Relaxed structures: P4mm BaTiO3(100) on Pca21 PtGeSe(100)

5 cells of BaTiO3(100) on 2 of PtGeSe(100), with [012] along [01-1]; the film is strained by −4.0% and −4.9% in the plane and +9.5% along its normal. The learned potential PET-MAD placed the film on the substrate, for up to three pairs of terminations. DFT then relaxed up to 6 Å on each side of the interface, with the rest of the substrate held and the rest of the film rigid, and the same atoms of each slab alone.

The strained slab of P4mm BaTiO3(100) alone (25 Ba, 75 O and 25 Ti atoms), relaxed in r2SCAN+rVV10:
125
Lattice="6.0099 6.0926 0 -6.0099 6.0926 0 0 0 33.6" pbc="T T F"
O 0.851 1.306 7.182
O -0.35 3.743 7.223
O -3.956 4.962 7.223
O 2.053 4.961 7.182
O -1.552 6.18 7.182
O 4.458 6.18 7.223
O 0.852 7.399 7.223
O -2.754 8.617 7.224
O 3.255 8.617 7.182
O -0.351 9.836 7.182
Ti -0.951 1.916 7.415
Ti 3.857 4.353 7.415
Ti 0.251 5.572 7.415
Ti -3.355 6.79 7.415
Ti 1.453 9.227 7.415
O -0.951 1.916 9.245
O 3.857 4.353 9.245
O 0.251 5.571 9.245
O -3.355 6.79 9.245
O 1.453 9.227 9.245
Ba 1.453 3.134 9.419
Ba -2.153 4.353 9.419
Ba 2.655 6.79 9.419
Ba -0.951 8.008 9.419
Ba 0.251 11.664 9.42
O 0.852 1.308 11.438
O 2.054 4.964 11.438
O -1.552 6.182 11.438
O 3.256 8.619 11.438
O -0.35 9.838 11.438
O -0.351 3.745 11.466
O -3.957 4.963 11.466
O 4.457 6.182 11.466
O 0.851 7.4 11.466
O -2.755 8.619 11.466
Ti -0.951 1.914 11.639
Ti 3.857 4.351 11.639
Ti 0.251 5.569 11.639
Ti -3.355 6.788 11.639
Ti 1.453 9.225 11.639
O -0.951 1.918 13.474
O 3.857 4.355 13.474
O 0.251 5.574 13.474
O -3.355 6.793 13.474
O 1.453 9.229 13.474
Ba 1.451 3.127 13.754
Ba -2.155 4.346 13.754
Ba 2.653 6.783 13.754
Ba -0.953 8.001 13.754
Ba 0.249 11.657 13.754
O 0.859 1.333 15.745
O 2.06 4.988 15.745
O -1.545 6.207 15.745
O 3.262 8.644 15.745
O -0.343 9.862 15.745
O -0.35 3.77 15.766
O -3.956 4.988 15.766
O 4.458 6.207 15.766
O 0.852 7.425 15.766
O -2.754 8.644 15.766
Ti -0.955 1.888 16.018
Ti 3.853 4.325 16.018
Ti 0.247 5.543 16.018
Ti -3.359 6.762 16.018
Ti 1.449 9.199 16.018
O -0.951 1.918 17.827
O 3.857 4.355 17.827
O 0.251 5.574 17.827
O -3.355 6.793 17.827
O 1.453 9.229 17.827
Ba 1.451 3.127 18.107
Ba -2.155 4.346 18.107
Ba 2.653 6.783 18.107
Ba -0.953 8.001 18.107
Ba 0.249 11.657 18.107
O 0.859 1.333 20.097
O -0.35 3.77 20.119
O -3.956 4.988 20.119
O 2.06 4.988 20.097
O -1.545 6.207 20.097
O 4.458 6.207 20.119
O 0.852 7.425 20.119
O -2.754 8.644 20.119
O 3.262 8.644 20.097
O -0.343 9.862 20.097
Ti -0.955 1.888 20.371
Ti 3.853 4.325 20.371
Ti 0.247 5.543 20.371
Ti -3.359 6.762 20.371
Ti 1.449 9.199 20.371
O -0.951 1.91 22.232
O 3.857 4.347 22.232
O 0.251 5.566 22.232
O -3.355 6.784 22.232
O 1.453 9.221 22.232
Ba 1.45 3.124 22.303
Ba -2.156 4.342 22.303
Ba 2.652 6.779 22.303
Ba -0.954 7.998 22.303
Ba 0.248 11.653 22.303
O 0.851 1.3 24.367
O -0.35 3.736 24.386
O -3.956 4.955 24.386
O 2.053 4.955 24.367
O -1.553 6.174 24.367
O 4.458 6.173 24.386
O 0.852 7.392 24.386
O -2.754 8.611 24.386
O 3.255 8.611 24.367
O -0.351 9.829 24.367
Ti -0.956 1.907 24.472
Ti 3.852 4.344 24.472
Ti 0.246 5.563 24.472
Ti -3.36 6.781 24.472
Ti 1.448 9.218 24.472
O -0.954 1.907 26.366
Ba 1.45 3.129 26.403
Ba -2.156 4.348 26.403
O 3.854 4.344 26.366
O 0.248 5.563 26.366
O -3.358 6.781 26.366
Ba 2.652 6.785 26.403
Ba -0.954 8.004 26.403
O 1.45 9.218 26.366
Ba 0.248 11.659 26.403

The interface (25 Ba, 32 Ge, 75 O, 32 Pt, 32 Se and 25 Ti atoms), relaxed in r2SCAN+rVV10:
221
Lattice="6.0099 6.0926 0 -6.0099 6.0926 0 0 0 60.48" pbc="T T F"
Se 0.684 0.791 7.927
Se 0.684 6.883 7.927
Ge 2.125 3.661 8.304
Ge 2.125 9.753 8.304
Pt 0.028 4.569 8.808
Pt 0.028 10.661 8.808
Pt -3.04 7.629 8.86
Pt 2.97 7.629 8.86
Se -2.31 5.284 9.265
Se 3.7 5.284 9.265
Ge -0.71 2.258 9.353
Ge -0.71 8.351 9.353
Se 0.669 5.269 11.089
Ge -3.734 8.377 11.094
Ge 2.276 8.377 11.094
Se 0.669 11.362 11.089
Pt 0.014 1.572 11.685
Pt 0.014 7.664 11.685
Pt -2.993 4.526 11.779
Pt 3.017 4.526 11.779
Se -2.304 6.913 12.43
Se 3.706 6.913 12.43
Ge -0.728 3.793 12.455
Ge -0.728 9.886 12.455
Ge -3.713 3.809 14.04
Ge 2.297 3.809 14.04
Se 0.693 0.831 14.052
Se 0.693 6.924 14.052
Pt 0.022 4.51 14.702
Pt 0.022 10.602 14.702
Pt -2.983 7.676 14.808
Pt 3.027 7.676 14.808
Ge -0.708 2.284 15.47
Se -2.312 5.261 15.457
Se 3.698 5.261 15.457
Ge -0.708 8.377 15.47
Se 0.693 5.261 17.071
Ge -3.713 8.377 17.059
Ge 2.297 8.377 17.059
Se 0.693 11.354 17.071
Pt 0.022 1.583 17.72
Pt 0.022 7.676 17.72
Pt -2.983 4.51 17.827
Pt 3.027 4.51 17.827
Ge -0.708 3.809 18.489
Se -2.312 6.924 18.476
Se 3.698 6.924 18.476
Ge -0.708 9.901 18.489
Se 0.693 0.831 20.09
Ge -3.713 3.809 20.077
Ge 2.297 3.809 20.077
Se 0.693 6.924 20.09
Pt 0.022 4.51 20.739
Pt 0.022 10.602 20.739
Pt -2.983 7.676 20.846
Pt 3.027 7.676 20.846
Ge -0.708 2.284 21.507
Se -2.312 5.261 21.495
Se 3.698 5.261 21.495
Ge -0.708 8.377 21.507
Se 0.693 5.261 23.108
Ge -3.713 8.377 23.096
Ge 2.297 8.377 23.096
Se 0.693 11.354 23.108
Pt 0.022 1.583 23.758
Pt 0.022 7.676 23.758
Pt -2.983 4.51 23.864
Pt 3.027 4.51 23.864
Ge -0.708 3.809 24.526
Se -2.312 6.924 24.513
Se 3.698 6.924 24.513
Ge -0.708 9.901 24.526
Se 0.699 0.846 26.118
Ge -3.727 3.807 26.115
Ge 2.288 3.827 26.125
Se 0.686 6.927 26.156
Pt 0.015 4.531 26.811
Pt 0.006 10.634 26.759
Pt -3.009 7.697 26.883
Pt 3.007 7.67 26.87
Ge -0.749 2.319 27.459
Se -2.305 5.292 27.476
Se 3.672 5.28 27.522
Ge -0.753 8.433 27.498
Ge 2.25 8.326 29.148
Se 0.666 11.357 29.14
Ge -3.759 8.365 29.188
Se 0.652 5.174 29.448
Pt -0.082 1.489 29.627
Pt -3.058 4.528 29.698
Pt -0.056 7.592 29.651
Pt 3.018 4.486 29.861
Ge -0.728 9.829 30.447
Ge -1.066 3.515 30.477
Se -2.345 6.85 30.517
Se 3.649 6.804 30.585
O 0.047 10.049 32.002
O -1.291 3.356 32.197
Ba 0.786 4.175 33.545
Ba -2.853 5.439 33.506
Ba 5.486 6.564 33.496
Ba 1.809 7.72 33.46
O 3.08 5.395 33.621
O -0.498 6.582 33.605
O -4.161 7.763 33.604
Ba -1.822 8.966 33.566
O 2.475 9.616 35.207
O -0.016 2.338 35.445
O 3.689 7.26 35.437
O -1.031 10.818 35.437
O -1.161 4.714 35.475
O -4.734 5.895 35.459
O 0.114 8.445 35.474
O 2.482 3.53 35.577
Ti 3.101 5.371 35.581
O 1.296 5.974 35.585
Ti -0.517 6.58 35.594
O -2.343 7.18 35.57
Ti -4.154 7.79 35.582
Ti -1.756 2.942 35.828
Ti 0.709 10.216 35.839
O 3.146 5.381 37.533
O -0.525 6.582 37.544
O -4.191 7.778 37.529
O -1.78 2.943 37.614
O 0.728 10.213 37.624
Ba 0.727 4.162 37.736
Ba -1.776 8.999 37.737
Ba -2.896 5.45 37.782
Ba 5.486 6.582 37.774
Ba 1.851 7.711 37.783
O 0.071 2.296 39.765
O 2.482 3.515 39.787
O -1.124 4.733 39.787
O -4.73 5.952 39.787
O 1.273 5.951 39.765
O -2.332 7.17 39.765
O 3.684 7.17 39.787
O 0.078 8.389 39.787
O 2.475 9.607 39.765
O -1.131 10.825 39.765
Ti -1.721 2.96 40.039
Ti 3.087 5.397 40.039
Ti -0.519 6.615 40.039
Ti -4.125 7.834 40.039
Ti 0.683 10.271 40.039
O -1.725 2.929 41.848
O 3.083 5.366 41.848
O -0.523 6.584 41.848
O -4.129 7.803 41.848
O 0.679 10.24 41.848
Ba 0.681 4.157 42.127
Ba -2.925 5.376 42.127
Ba 5.489 6.594 42.127
Ba 1.883 7.813 42.127
Ba -1.723 9.031 42.127
O 0.071 2.296 44.118
O 2.482 3.515 44.14
O -1.124 4.733 44.14
O -4.73 5.952 44.14
O 1.273 5.951 44.118
O -2.332 7.17 44.118
O 3.684 7.17 44.14
O 0.078 8.389 44.14
O 2.475 9.607 44.118
O -1.131 10.825 44.118
Ti -1.721 2.96 44.392
Ti 3.087 5.397 44.392
Ti -0.519 6.615 44.392
Ti -4.125 7.834 44.392
Ti 0.683 10.271 44.392
O -1.725 2.929 46.201
O 3.083 5.366 46.201
O -0.523 6.584 46.201
O -4.129 7.803 46.201
O 0.679 10.24 46.201
Ba 0.681 4.157 46.48
Ba -2.925 5.376 46.48
Ba 5.489 6.594 46.48
Ba 1.883 7.813 46.48
Ba -1.723 9.031 46.48
O 0.079 2.327 48.433
O 2.482 3.547 48.449
O -1.124 4.765 48.449
O -4.73 5.984 48.449
O 1.281 5.982 48.433
O -2.325 7.201 48.433
O 3.684 7.202 48.449
O 0.078 8.421 48.449
O 2.483 9.638 48.433
O -1.123 10.856 48.433
Ti -1.722 2.934 48.569
Ti 3.086 5.371 48.569
Ti -0.52 6.59 48.569
Ti -4.125 7.808 48.569
Ti 0.682 10.245 48.569
O -1.725 2.933 50.528
O 3.083 5.37 50.528
O -0.523 6.588 50.528
O -4.129 7.807 50.528
O 0.679 10.244 50.528
Ba 0.684 4.157 50.589
Ba -2.922 5.375 50.589
Ba 5.492 6.594 50.589
Ba 1.886 7.812 50.589
Ba -1.72 9.031 50.589
Ti -1.698 2.977 52.486
Ti 3.11 5.414 52.486
Ti -0.496 6.632 52.486
Ti -4.102 7.851 52.486
Ti 0.706 10.288 52.486
O 0.053 2.284 52.612
O 2.458 3.503 52.59
O -1.148 4.721 52.59
O -4.754 5.94 52.59
O 1.255 5.94 52.612
O -2.35 7.158 52.612
O 3.66 7.158 52.59
O 0.054 8.377 52.59
O 2.457 9.595 52.612
O -1.149 10.814 52.612

The strained slab of P4mm BaTiO3(100) alone (25 Ba, 75 O and 25 Ti atoms), relaxed in r2SCAN+rVV10:
125
Lattice="6.0099 6.0926 0 -6.0099 6.0926 0 0 0 32" pbc="T T F"
O -1.727 2.94 6.41
Ba 0.677 4.158 6.448
Ba -2.929 5.377 6.448
O 3.081 5.377 6.41
O -0.525 6.595 6.41
Ba 5.485 6.595 6.448
O -4.131 7.814 6.41
Ba 1.879 7.814 6.448
Ba -1.727 9.032 6.448
O 0.677 10.251 6.41
O 0.076 2.33 8.42
O 2.48 3.549 8.43
O -1.126 4.767 8.43
O -4.732 5.986 8.43
O 1.278 5.986 8.42
O -2.328 7.204 8.42
O 3.682 7.204 8.43
O 0.076 8.423 8.43
O 2.479 9.641 8.42
O -1.126 10.86 8.42
Ti -1.727 2.94 8.545
Ti 3.081 5.377 8.545
Ti -0.525 6.596 8.545
Ti -4.131 7.814 8.545
Ti 0.677 10.251 8.545
O -1.728 2.939 10.446
O 3.08 5.376 10.446
O -0.526 6.595 10.446
O -4.131 7.814 10.446
O 0.676 10.251 10.446
Ba 0.677 4.159 10.644
Ba -2.929 5.378 10.644
Ba 5.485 6.596 10.644
Ba 1.879 7.815 10.644
Ba -1.727 9.033 10.644
O 0.07 2.311 12.646
O 1.272 5.967 12.646
O -2.334 7.185 12.646
O 2.474 9.622 12.646
O -1.132 10.841 12.646
O 2.481 3.53 12.668
O -1.125 4.748 12.668
O -4.731 5.967 12.668
O 3.683 7.185 12.668
O 0.077 8.404 12.668
Ti -1.722 2.975 12.92
Ti 3.086 5.412 12.92
Ti -0.52 6.63 12.92
Ti -4.126 7.849 12.92
Ti 0.682 10.286 12.92
O -1.727 2.944 14.729
O 3.081 5.381 14.729
O -0.525 6.599 14.729
O -4.131 7.818 14.729
O 0.677 10.255 14.729
Ba 0.68 4.172 15.008
Ba -2.926 5.391 15.008
Ba 5.487 6.609 15.008
Ba 1.882 7.828 15.008
Ba -1.724 9.046 15.008
O 0.07 2.311 16.999
O 2.481 3.53 17.021
O -1.125 4.748 17.021
O -4.731 5.967 17.021
O 1.272 5.967 16.999
O -2.334 7.185 16.999
O 3.683 7.185 17.021
O 0.077 8.404 17.021
O 2.474 9.622 16.999
O -1.132 10.841 16.999
Ti -1.722 2.975 17.273
Ti 3.086 5.412 17.273
Ti -0.52 6.63 17.273
Ti -4.126 7.849 17.273
Ti 0.682 10.286 17.273
O -1.727 2.944 19.081
O 3.081 5.381 19.081
O -0.525 6.599 19.081
O -4.131 7.818 19.081
O 0.677 10.255 19.081
Ba 0.68 4.172 19.361
Ba -2.926 5.391 19.361
Ba 5.487 6.609 19.361
Ba 1.882 7.828 19.361
Ba -1.724 9.046 19.361
O 0.078 2.342 21.314
O 2.48 3.562 21.329
O -1.126 4.78 21.329
O -4.731 5.999 21.329
O 1.28 5.997 21.314
O -2.326 7.216 21.314
O 3.682 7.217 21.329
O 0.076 8.436 21.329
O 2.482 9.653 21.314
O -1.124 10.871 21.314
Ti -1.723 2.949 21.45
Ti 3.085 5.386 21.45
Ti -0.521 6.605 21.45
Ti -4.127 7.823 21.45
Ti 0.681 10.26 21.45
O -1.726 2.948 23.409
O 3.082 5.385 23.409
O -0.524 6.604 23.409
O -4.13 7.822 23.409
O 0.678 10.259 23.409
Ba 0.683 4.172 23.47
Ba -2.923 5.39 23.47
Ba 5.491 6.609 23.47
Ba 1.885 7.827 23.47
Ba -1.721 9.046 23.47
Ti -1.699 2.992 25.367
Ti 3.108 5.429 25.367
Ti -0.497 6.647 25.367
Ti -4.103 7.866 25.367
Ti 0.705 10.303 25.367
O 0.052 2.299 25.493
O 2.457 3.518 25.471
O -1.149 4.736 25.471
O -4.755 5.955 25.471
O 1.254 5.955 25.493
O -2.352 7.173 25.493
O 3.659 7.173 25.471
O 0.053 8.392 25.471
O 2.456 9.61 25.493
O -1.15 10.829 25.493
